Relaxed structures: amorphous Mo61B26Al13

A learned potential made each cell by melting and quenching, and DFT then relaxed it at 0 K.

A cell of the glass, with its volume free (Al13B25Mo60), relaxed in r2SCAN:
98
Lattice="10.9397 0 0 0 10.9397 0 0 0 10.9397" pbc="T T T"
B 0.807 1.869 0.035
Al 4.47 2.497 0.041
Mo 10.343 3.766 0.044
Mo 5.413 8.041 0.021
Mo 6.428 5.653 0.27
Al 1.258 6.416 0.324
Mo 0.327 8.932 0.325
B 2.315 10.151 0.6
B 0.821 0.192 0.678
Mo 2.08 3.764 0.653
B 8.309 4.5 0.734
Mo 9.514 6.356 0.943
Al 7.168 9.917 0.922
B 4.569 4.508 1.008
Mo 3.026 8.144 1.318
Mo 2.632 1.292 1.587
B 10.275 10.725 1.704
B 0.341 4.976 1.809
Mo 6.461 3.426 1.861
Al 8.34 1.213 2.052
Mo 10.927 1.865 2.066
B 7.741 5.362 2.102
B 3.482 10.258 2.082
Mo 5.458 0.878 2.286
Mo 9.435 8.76 2.301
B 2.049 5.367 2.388
Mo 4.515 6.206 2.423
Mo 7.083 7.448 2.357
Mo 9.23 3.771 2.588
Mo 3.574 3.503 2.766
Mo 0.666 7.168 2.786
Mo 1.239 10.115 2.751
Mo 5.264 9.148 2.883
Al 9.231 6.274 3.635
Al 7.527 10.231 3.739
Mo 0.66 4.288 3.913
Mo 2.848 8.4 3.94
Mo 10.036 0.164 3.976
Mo 6.88 4.839 4.111
Mo 3.669 0.205 4.22
B 10.122 2.401 4.225
Al 1.424 1.718 4.264
B 4.603 4.816 4.296
Mo 7.765 1.81 4.614
Mo 5.292 2.521 4.637
Mo 2.663 5.837 4.672
Mo 10.361 8.622 4.803
Mo 5.233 7.062 4.969
Mo 7.716 7.94 5.027
B 4.548 9.238 5.009
Mo 9.304 4.135 5.293
Mo 3.005 3.296 5.643
B 1.651 7.761 5.63
Mo 1.246 10.4 5.624
Al 10.914 6.288 5.781
Mo 6.247 10.07 6.101
B 5.996 1.347 6.36
Mo 10.2 1.643 6.393
Mo 4.966 4.866 6.446
Al 7.416 5.795 6.469
Mo 9.123 10.199 6.592
Mo 3.592 0.869 6.774
B 1.542 1.84 6.823
Mo 7.248 3.193 6.812
Mo 3.272 8.994 6.785
Mo 0.793 4.11 6.854
B 4.984 2.715 6.982
B 7.513 0.913 7.163
Mo 2.42 6.221 7.311
B 9.548 3.612 7.409
Mo 0.531 8.334 7.411
Mo 8.792 7.731 7.493
Mo 1.034 10.776 8.107
B 4.338 5.574 8.341
B 9.721 0.545 8.393
Mo 3.307 3.333 8.464
B 4.06 7.338 8.527
Al 5.23 9.266 8.507
Mo 5.503 1.126 8.619
Mo 6.223 6.814 8.56
B 3.393 10.425 8.595
B 10.23 4.347 8.771
Mo 0.331 2.302 8.861
Mo 8.44 2.376 8.929
Mo 5.877 3.948 9.019
Mo 7.561 10.363 9.025
Mo 10.541 6.668 9.163
Al 9.913 9.427 9.155
Al 1.381 4.797 9.322
Al 8.312 5.276 9.257
Mo 2.552 8.524 9.6
Mo 2.603 1.153 9.741
Mo 3.732 5.868 10.328
Mo 8.127 7.908 10.379
B 7.469 3.573 10.587
Mo 9.698 0.658 10.682
Mo 6.859 1.438 10.895
Mo 4.495 10.468 10.904

A cell of the glass, with its volume free (Al13B27Mo62), relaxed in r2SCAN:
102
Lattice="11.0261 0 0 0 11.0261 0 0 0 11.0261" pbc="T T T"
Mo 3.377 4.05 0.211
Mo 7.691 2.316 0.307
Mo 0.503 10.011 0.319
Mo 1.578 6.209 0.372
Mo 4.604 1.454 0.769
B 5.126 5.371 0.789
Mo 0.914 3.202 0.922
B 9.636 3.291 0.883
Mo 5.614 9.251 0.915
B 8.334 6.521 1.318
Mo 1.885 0.818 1.451
Mo 10.344 5.65 1.477
B 0.276 8.001 1.52
Mo 2.548 8.4 1.692
Mo 9.096 8.685 1.698
Mo 7.065 0.097 1.778
Mo 9.686 1.073 1.916
Mo 5.558 3.607 2.01
Mo 6.376 6.937 2.047
B 3.051 2.881 2.149
Mo 3.552 5.808 2.249
Mo 8.109 4.344 2.328
B 10.277 3.426 2.462
B 7.547 2.097 2.686
Mo 3.969 10.41 2.68
Mo 1.415 4.444 3.135
Mo 0.245 9.861 3.055
B 8.874 10.393 3.143
B 3.071 1.527 3.234
Al 8.731 6.757 3.51
Mo 6.944 9.167 3.543
B 1.976 0.08 3.635
Mo 5.444 1.258 3.561
Mo 0.43 1.814 3.637
B 9.027 2.553 3.611
Mo 0.648 7.03 3.55
Al 4.591 7.925 3.667
Al 5.64 5.49 4.037
Mo 3.837 3.498 4.29
B 9.845 0.313 4.35
Mo 9.98 4.507 4.367
Mo 6.92 3.247 4.572
Mo 7.632 0.504 4.674
Al 3.007 6.069 4.686
Mo 2.496 9.106 4.703
Mo 9.316 9.084 4.922
B 0.409 8.652 5.148
B 0.9 5.325 5.239
Mo 3.189 0.834 5.358
Mo 1.347 2.973 5.623
Mo 7.092 7.213 5.586
Mo 5.122 9.86 5.605
B 5.09 2.15 5.672
Mo 9.541 2.265 5.798
Mo 0.599 10.91 5.782
Mo 10.021 6.724 5.94
B 7.356 9.556 5.96
Al 8.066 4.766 6.409
Al 1.674 7.259 6.405
B 3.696 2.828 6.46
Al 5.364 4.592 6.521
Mo 4.339 7.497 6.524
Mo 2.629 4.75 6.88
Mo 9.082 10.965 6.899
Mo 6.971 2.103 6.97
B 6.293 8.497 7.047
Mo 10.728 4.527 7.075
B 6.67 10.804 7.175
Al 10.83 8.659 7.411
B 1.884 0.639 7.524
Mo 4.516 0.785 7.554
B 2.493 2.321 7.599
Mo 2.854 9.649 7.606
B 8.988 3.302 7.79
Mo 0.101 2.05 7.927
Mo 8.245 8.845 8.082
Mo 5.966 6.522 8.439
Mo 8.854 6.315 8.514
Mo 0.678 6.352 8.573
Mo 4.251 3.327 8.746
B 3.996 7.942 8.705
Mo 10.963 10.654 8.836
Mo 6.978 3.789 8.861
Mo 5.578 9.396 8.908
Al 8.589 1.511 8.967
Al 3.236 5.881 9.055
Al 1.485 3.866 9.321
Mo 2.407 1.284 9.641
Mo 1.925 8.307 9.579
Mo 5.94 0.933 9.756
Mo 9.695 4.011 9.808
B 5.119 5.002 9.996
Mo 10.17 8.208 10.137
B 10.578 5.984 10.301
Mo 10.66 1.54 10.569
Mo 7.415 7.927 10.564
B 5.62 3.265 10.658
Al 8.647 10.484 10.664
B 9.015 6.297 10.769
Mo 4.506 7.26 10.814
Al 3.437 10.195 10.752
Mo 7.11 5.236 10.938

A cell of the glass, with its volume free (Al13B25Mo60), relaxed in r2SCAN:
98
Lattice="10.9337 0 0 0 10.9337 0 0 0 10.9337" pbc="T T T"
Mo 2.873 7.012 0.007
Mo 1.903 4.348 0.191
Mo 4.156 0.245 0.259
Al 4.634 4.619 0.328
Al 7.129 5.854 0.274
B 8.674 1.507 0.457
Mo 6.283 2.166 0.516
B 3.853 8.887 0.918
Mo 8.141 8.355 0.99
B 2.014 1.443 1.121
Mo 10.9 7.863 1.18
Mo 10.49 4.998 1.269
Mo 1.854 9.907 1.386
Mo 5.22 7.053 1.527
B 1.485 6.196 1.553
Al 5.876 9.524 1.552
Mo 8.619 3.18 2.016
Mo 3.75 2.717 2.219
Mo 7.847 0.219 2.262
Mo 10.347 0.825 2.26
B 9.564 9.581 2.303
Al 0.975 3.193 2.482
Al 6.105 4.568 2.506
Mo 3.225 5.18 2.563
Mo 8.52 6.047 2.595
Mo 2.782 7.77 2.675
Mo 4.337 0.262 2.761
B 9.639 7.978 3.085
Mo 1.905 0.998 3.472
Mo 6.177 2.11 3.481
Mo 7.396 8.451 3.475
Mo 0.583 6.522 3.62
Mo 0.53 9.295 3.637
B 2.766 9.865 3.882
Mo 4.881 9.124 4.211
Al 8.631 2 4.33
Al 10.201 4.249 4.336
Mo 5.114 6.581 4.352
B 2.662 6.006 4.518
B 7.249 6.543 4.645
Al 10.672 0.757 4.837
Al 4.749 3.909 4.769
Mo 7.546 4.348 4.808
Mo 6.617 0.028 4.883
Mo 2.002 3.764 4.934
Mo 9.387 9.398 5.116
Mo 3.967 1.277 5.188
Mo 9.32 6.727 5.172
Mo 2.568 8.06 5.409
B 1.644 1.755 5.677
B 0.324 8.008 5.691
Mo 1.606 10.406 5.857
Mo 6.989 8.458 6.108
Mo 0.969 5.737 6.257
B 4.691 7.88 6.258
Mo 8.47 0.581 6.535
Mo 6.555 2.502 6.523
Mo 3.761 5.73 6.497
Mo 10.47 2.482 6.746
Mo 6.802 5.894 6.886
Mo 4.284 10.016 6.991
Mo 3.965 2.876 7.203
B 1.099 8.461 7.281
B 8.677 9.412 7.386
B 5.237 4.577 7.513
Al 9.322 4.872 7.482
Mo 9.926 7.638 7.576
Mo 2.256 1.144 7.803
B 5.497 8.099 7.804
Mo 10.681 10.481 7.802
B 2.021 9.824 8.033
Al 6.739 10.28 7.994
Mo 1.327 3.656 8.232
Mo 3.187 7.807 8.204
B 0.024 1.543 8.802
Al 5.258 1.158 8.89
B 10.133 3.107 8.882
Mo 3.325 5.007 8.935
Mo 8.549 1.471 9.019
B 7.637 5.536 9.033
Al 0.893 6.148 8.992
Mo 7.554 7.919 8.975
B 3.456 10.358 9.047
B 8.803 9.887 9.081
Mo 6.146 3.672 9.227
Mo 5.364 6.329 9.286
Mo 0.831 8.634 9.669
B 10.786 4.382 9.938
Mo 5.153 8.97 9.903
Mo 1.544 0.264 10.066
B 9.534 8.502 10.09
Mo 3.355 2.471 10.19
Mo 9.498 6.332 10.161
Mo 8.58 3.772 10.35
B 2.936 9.271 10.369
Mo 7.161 10.747 10.572
Mo 10.891 2.33 10.929
Mo 9.943 10.489 10.89

A cell of the glass, with its volume free (Al13B27Mo62), relaxed in r2SCAN:
102
Lattice="11.034 0 0 0 11.034 0 0 0 11.034" pbc="T T T"
B 6.147 1.844 0.149
B 2.562 8.48 0.116
Mo 1.594 10.853 0.158
Mo 8.912 5.975 0.494
Mo 1.101 6.184 0.498
Mo 3.691 1.883 0.618
Al 9.957 9.811 0.63
Mo 3.672 6.209 0.758
Al 6.325 6.005 0.889
B 3.181 4.008 1.01
Mo 7.899 0.579 1.078
Mo 1.048 3.275 1.18
B 6.056 9.861 1.437
Mo 9.414 3.237 1.536
B 10.614 5.037 1.474
B 3.329 8.194 1.634
Mo 7.761 8.351 1.568
B 2.181 1.022 1.914
Mo 10.896 0.947 1.996
Mo 6.81 3.16 1.958
Mo 1.198 8.942 1.972
Al 5.546 0.857 2.178
B 2.403 4.871 2.294
Mo 10.219 7.319 2.45
Mo 3.679 10.188 2.4
Mo 4.648 4.655 2.646
Mo 5.273 7.801 2.661
B 9.417 5.205 2.755
B 8.771 1.603 2.866
Mo 2.609 2.671 3.348
Mo 7.251 5.87 3.286
Mo 2.5 6.921 3.375
Mo 9.434 10.27 3.359
B 5.086 2.578 3.483
Mo 0.516 4.825 3.473
Mo 6.745 9.899 3.74
B 8.425 8.168 3.806
Mo 1.374 0.103 3.883
Mo 8.695 3.575 4.094
B 6.317 3.853 4.096
B 2.869 4.779 4.08
B 2.268 9.097 4.104
B 9.347 1.283 4.44
Mo 6.921 1.549 4.39
Mo 0.135 8.587 4.669
Mo 4.444 0.613 4.839
Al 0.058 2.629 4.948
Mo 9.165 6.282 4.878
Mo 4.432 8.979 4.929
Mo 4.663 6.069 4.969
B 8.423 0.026 5.311
Mo 4.413 3.419 5.414
Mo 6.713 7.583 5.418
Al 0.475 6.251 5.721
Al 2.219 1.608 6.002
Mo 1.891 4.202 6.009
Mo 8.914 9.002 6.008
Mo 10.733 0.096 6.068
Mo 7.037 4.514 6.125
Mo 2.642 7.519 6.171
Al 2.356 10.124 6.153
Mo 8.765 2.044 6.472
Mo 6.599 10.371 6.644
B 8.02 6.416 6.832
Al 6.082 1.972 6.878
Mo 9.652 4.513 6.945
B 8.699 10.991 7.143
B 6.269 6.231 7.332
Al 3.729 5.404 7.424
Al 4.791 8.27 7.542
Al 0.765 8.804 7.527
Mo 4.353 0.186 7.693
Mo 0.368 2.684 7.717
Mo 9.887 7.192 7.703
B 7.788 3.348 8.032
B 9.822 0.944 8.162
Mo 3.467 2.55 8.217
Mo 0.966 5.677 8.319
Mo 7.284 8.071 8.263
Mo 1.126 0.258 8.362
Mo 5.691 3.995 8.404
B 9.279 2.677 8.678
Mo 9.586 9.793 8.725
Mo 8.056 5.536 8.936
Mo 7.38 1.073 9.04
Mo 2.957 9.585 9.11
Mo 2.875 7.093 9.302
Mo 5.353 6.244 9.471
B 3.139 0.716 9.669
B 10.255 6.33 9.747
Mo 2.718 4.441 9.814
B 9 7.635 9.809
Al 1.543 2.169 10.004
Mo 10.569 4.11 10.077
Mo 0.41 8.223 10.139
Mo 7.564 9.699 10.335
Mo 10.089 1.29 10.375
Mo 7.788 3.237 10.392
B 7.261 7.351 10.427
Mo 5.198 11.022 10.445
Al 5.141 3.928 10.977
Mo 5.063 8.419 10.955

A cell of the glass, with its volume free (Al13B25Mo60), relaxed in r2SCAN:
98
Lattice="10.9334 0 0 0 10.9334 0 0 0 10.9334" pbc="T T T"
Mo 1.179 7.255 0.137
Mo 6.647 0.777 0.221
Mo 6.588 6.207 0.18
Mo 10.932 9.639 0.153
Mo 1.977 0.781 0.396
Al 6.477 3.426 0.371
Mo 3.79 7.33 0.4
B 2.618 2.96 0.499
Mo 8.828 4.674 0.505
B 10.475 0.981 0.579
Mo 0.142 3.163 0.641
Mo 8.278 8.008 0.728
Mo 4.412 10.245 1.039
B 6.751 9.663 1.085
Mo 2.269 4.892 1.576
Mo 8.86 10.498 1.551
Mo 8.703 2.263 1.716
Mo 4.261 2.544 1.93
Al 4.78 5.329 1.855
B 1.885 2.382 2.029
Mo 10.673 5.899 1.961
Mo 5.691 8.018 2.127
B 6.503 2.194 2.21
Mo 2.167 9.194 2.252
Al 10.474 8.517 2.477
Mo 0.179 0.492 2.612
B 9.204 4.306 2.659
B 7.595 8.954 2.717
Mo 6.588 0.091 2.93
Mo 6.851 4.305 2.942
Mo 8.226 6.83 3.146
B 4.337 9.515 3.193
B 2.54 3.312 3.321
Mo 2.852 0.588 3.42
Mo 0.274 3.228 3.4
Mo 3.514 7.154 3.362
B 8.9 0.892 3.566
B 9.946 5.055 4.025
Mo 1.585 5.449 4.106
Mo 5.522 2.055 4.313
Mo 4.12 4.467 4.285
Mo 8.925 9.677 4.333
B 4.86 10.733 4.294
Mo 8.474 3.028 4.459
Al 5.917 6.268 4.633
Al 0.705 9.803 4.602
Mo 6.164 8.865 4.705
Mo 10.362 7.133 4.777
B 1.691 7.641 4.792
Mo 10.596 1.379 5.084
B 6.292 4.002 5.133
Mo 3.215 9.324 5.134
Al 2.749 2.311 5.297
Al 7.599 0.634 5.465
B 8.223 7.75 5.504
Mo 10.565 4.536 6.1
B 1.099 6.365 6.079
Mo 3.371 6.871 6.238
B 9.632 8.649 6.245
Mo 4.75 0.478 6.31
Al 8.013 4.835 6.395
Mo 2.391 4.538 6.536
Mo 2.088 0.198 6.731
Mo 0.891 8.435 6.846
Mo 6.629 2.598 6.876
Mo 5.22 4.817 7.108
Mo 6.676 7.084 7.094
Mo 7.644 9.448 7.089
Al 10.139 10.589 7.138
Mo 9.209 2.218 7.21
Al 0.95 2.49 7.263
Al 4.89 9.007 7.338
Mo 9.295 6.875 7.508
Mo 3.805 2.495 7.8
B 3.249 5.263 8.397
Mo 1.078 6.087 8.368
Al 6.269 0.495 8.554
B 2.232 1.325 8.936
B 5.771 3.195 8.859
Mo 10.191 4.22 8.895
Mo 2.797 8.107 8.855
Mo 7.229 4.995 9.028
Al 4.98 6.682 8.984
B 0.172 8.071 9.012
Mo 1.195 10.103 8.959
B 7.722 7.551 9.216
Mo 3.804 10.508 9.331
Mo 10.758 1.303 9.363
Mo 8.091 2.478 9.436
Mo 1.804 3.605 9.529
Mo 8.562 9.87 9.474
B 2.643 5.881 9.969
Mo 6.058 8.909 9.982
Mo 9.706 6.701 10.068
Mo 4.386 4.476 10.189
Mo 4.299 1.885 10.263
B 8.947 0.838 10.656
B 2.464 9.374 10.92

A cell of the glass, with its volume free (Al13B27Mo62), relaxed in r2SCAN:
102
Lattice="11.0416 0 0 0 11.0416 0 0 0 11.0416" pbc="T T T"
Al 10.957 4.432 0.299
Mo 8.225 1.664 0.414
Al 6.552 6.038 0.533
Al 10.156 8.669 0.464
Al 8.042 10.068 0.514
Mo 4.053 2.157 1.015
B 1.176 9.581 0.985
B 6.249 2.287 1.107
B 10.051 2.555 1.157
Mo 3.527 9.129 1.176
Mo 10.455 0.159 1.276
Mo 1.01 6.887 1.324
B 3.797 0.128 1.362
Mo 9.163 6.479 1.432
Mo 8.036 3.999 1.627
Mo 5.941 10.871 1.743
Mo 2.387 4.576 1.799
Mo 1.018 2.421 1.977
Mo 6.832 8.303 1.974
Mo 4.354 6.829 2.124
Mo 5.323 4.185 2.17
Mo 1.85 0.062 2.531
B 10.372 7.874 2.752
Al 10.49 4.642 2.852
B 5.058 8.98 3.056
Mo 9.433 2.297 3.227
B 2.113 6.218 3.222
Mo 1.653 8.405 3.229
Mo 6.506 1.951 3.271
Mo 6.995 5.832 3.283
Mo 8.327 10.905 3.277
B 10.799 0.623 3.395
Al 3.63 2.645 3.756
Mo 4.261 11.008 3.767
B 5.743 7.578 3.902
B 8.303 4.04 4.007
Mo 8.448 7.985 4.153
Mo 10.58 9.622 4.214
Mo 4.038 5.494 4.412
Mo 1.606 4.307 4.454
Mo 10.845 6.588 4.581
B 6.92 0.448 4.811
Mo 3.804 8.273 4.839
Mo 1.017 1.737 4.901
Mo 6.014 3.896 4.928
B 2.133 6.656 4.899
B 9.928 0.83 4.953
Al 2.078 10.23 5.059
Mo 6.169 9.467 5.262
Mo 8.152 2.349 5.65
Mo 10.366 4.061 5.647
Mo 8.175 5.477 5.776
Mo 5.918 6.652 6.062
B 4.187 10.231 6.147
Mo 8.557 10.483 6.147
Mo 3.144 1.161 6.248
Mo 5.665 1.516 6.215
Mo 1.039 8.09 6.24
B 9.822 8.482 6.153
Al 3.837 3.701 6.472
B 3.509 6.809 6.486
B 1.264 3.276 6.705
Mo 0.049 10.634 6.684
Mo 1.67 5.539 6.876
Mo 7.742 8.203 7.241
Mo 10.251 1.848 7.273
Mo 9.915 6.362 7.416
B 8.927 3.863 7.471
Mo 6.534 4.064 7.552
Mo 4.644 8.502 7.722
Mo 2.281 9.71 7.841
Al 6.685 10.614 7.899
B 7.692 6.05 8.029
B 2.666 7.273 8.123
Mo 1.73 1.657 8.212
B 2.38 3.898 8.266
Mo 4.343 5.58 8.289
B 0.892 7.127 8.33
Al 4.218 0.103 8.512
Mo 10.429 8.863 8.505
Mo 7.828 2.018 8.56
Mo 0.028 4.076 8.592
B 6.136 7.136 8.645
B 0.464 10.974 8.887
Mo 4.27 2.616 9.024
B 6.569 5.61 9.349
Mo 9.094 10.868 9.312
Mo 8.634 4.639 9.706
Mo 1.972 5.686 9.821
Mo 8.06 7.549 9.918
B 3.611 9.485 9.893
Al 10.505 6.573 10.027
Mo 5.985 9.198 9.995
Mo 1.574 8.41 10.13
Mo 10.727 1.828 10.192
Mo 6.052 0.758 10.295
Mo 6.246 3.578 10.348
Al 4.059 7.338 10.319
Mo 2.092 3.08 10.443
B 0.157 10.292 10.436
Mo 2.236 0.217 10.64
Al 4.133 4.818 10.951
